Relaxed structures: Al0.4375Ga0.5625N/AlN on AlN(10−10)

Each layer is strained to the substrate's lattice, and an alloy is one quasirandom cell.

A superlattice of the two layers (Al46Ga18N64), relaxed in r2SCAN:
128
Lattice="9.94 0 0 0 6.204 0 0 0 21.7794" pbc="T T T"
N 0.679 1.518 0.903
Al 3.711 1.552 0.93
N 5.591 1.59 0.888
Ga 8.683 1.561 0.912
N 5.648 4.616 0.884
Ga 8.681 4.643 0.911
N 0.683 4.688 0.895
Ga 3.713 4.653 0.92
Ga 6.177 0.005 1.835
Al 6.184 3.098 1.838
Al 1.249 6.203 1.841
N 3.125 0.034 1.874
N 8.098 0.001 1.854
Ga 1.24 3.106 1.851
N 3.167 3.069 1.886
N 8.066 3.1 1.901
N 5.58 3.106 3.617
N 0.706 6.165 3.643
N 0.614 3.143 3.685
Al 3.716 3.11 3.681
Al 8.683 3.106 3.674
Al 3.686 6.197 3.676
N 5.552 6.201 3.657
Ga 8.712 6.198 3.674
Ga 1.24 1.559 4.598
N 3.169 1.557 4.575
Ga 6.189 1.553 4.587
N 8.125 1.58 4.591
Al 1.25 4.648 4.6
N 3.131 4.647 4.613
N 8.109 4.622 4.599
Ga 6.181 4.652 4.601
N 5.643 1.517 6.439
Ga 8.681 1.544 6.443
N 0.674 1.582 6.446
Ga 3.716 1.552 6.438
N 0.694 4.621 6.399
Al 3.701 4.652 6.428
N 5.574 4.687 6.438
Ga 8.7 4.657 6.436
Al 1.252 3.108 7.356
N 3.124 3.139 7.385
Ga 6.181 3.111 7.369
N 8.1 3.107 7.386
Ga 1.244 6.2 7.372
N 3.166 6.167 7.394
Al 6.189 6.195 7.362
N 8.069 6.196 7.42
N 5.583 0.002 9.137
N 0.614 0.033 9.203
Al 3.714 0 9.19
Al 8.681 0 9.199
N 0.707 3.07 9.154
Al 3.683 3.101 9.189
N 5.554 3.099 9.192
Ga 8.711 3.099 9.208
Al 1.237 1.547 10.11
N 3.122 1.543 10.104
Ga 6.19 1.544 10.119
N 8.127 1.516 10.142
Ga 1.242 4.658 10.124
N 3.181 4.659 10.118
Ga 6.188 4.658 10.119
N 8.132 4.686 10.142
Al 3.692 1.549 11.909
Al 8.687 1.546 11.929
N 0.643 1.553 11.909
Al 3.707 4.654 11.925
Al 8.675 4.656 11.936
N 5.58 1.548 11.963
N 0.621 4.651 11.964
N 5.593 4.655 11.97
Al 1.221 0.006 12.825
N 3.111 0 12.816
Al 6.191 0.003 12.838
N 8.086 0.003 12.827
Al 1.222 3.096 12.825
N 3.113 3.101 12.814
Al 6.191 3.098 12.832
N 8.086 3.098 12.817
N 0.631 0.003 14.615
Al 3.702 0 14.609
N 5.598 0 14.623
Al 8.675 0.001 14.615
N 0.631 3.099 14.615
Al 3.703 3.101 14.608
N 5.6 3.101 14.62
Al 8.674 3.101 14.611
Al 1.22 1.551 15.512
N 3.115 1.551 15.507
Al 6.188 1.551 15.513
N 8.085 1.551 15.507
Al 1.219 4.653 15.509
N 3.115 4.652 15.507
Al 6.188 4.653 15.512
N 8.086 4.652 15.506
N 0.631 1.552 17.301
Al 3.703 1.551 17.298
N 5.599 1.551 17.301
Al 8.675 1.551 17.295
N 0.632 4.653 17.302
Al 3.702 4.653 17.301
N 5.599 4.654 17.302
Al 8.675 4.653 17.296
Al 1.219 0.001 18.196
N 3.115 0.003 18.197
Al 6.187 0.001 18.198
N 8.085 0 18.188
Al 1.218 3.101 18.2
N 3.114 3.099 18.196
Al 6.188 3.102 18.193
N 8.086 3.102 18.186
N 0.63 0.005 19.987
Al 3.705 0.007 19.989
N 5.597 0.001 19.99
Al 8.676 0.003 19.976
N 0.631 3.098 19.995
Al 3.705 3.096 19.988
N 5.595 3.102 19.979
Al 8.677 3.1 19.972
N 8.068 1.554 20.848
N 8.078 4.651 20.842
Al 1.231 1.548 20.889
N 3.124 1.552 20.906
Al 6.178 1.556 20.883
Al 6.19 4.649 20.872
Al 1.221 4.657 20.877
N 3.105 4.653 20.851
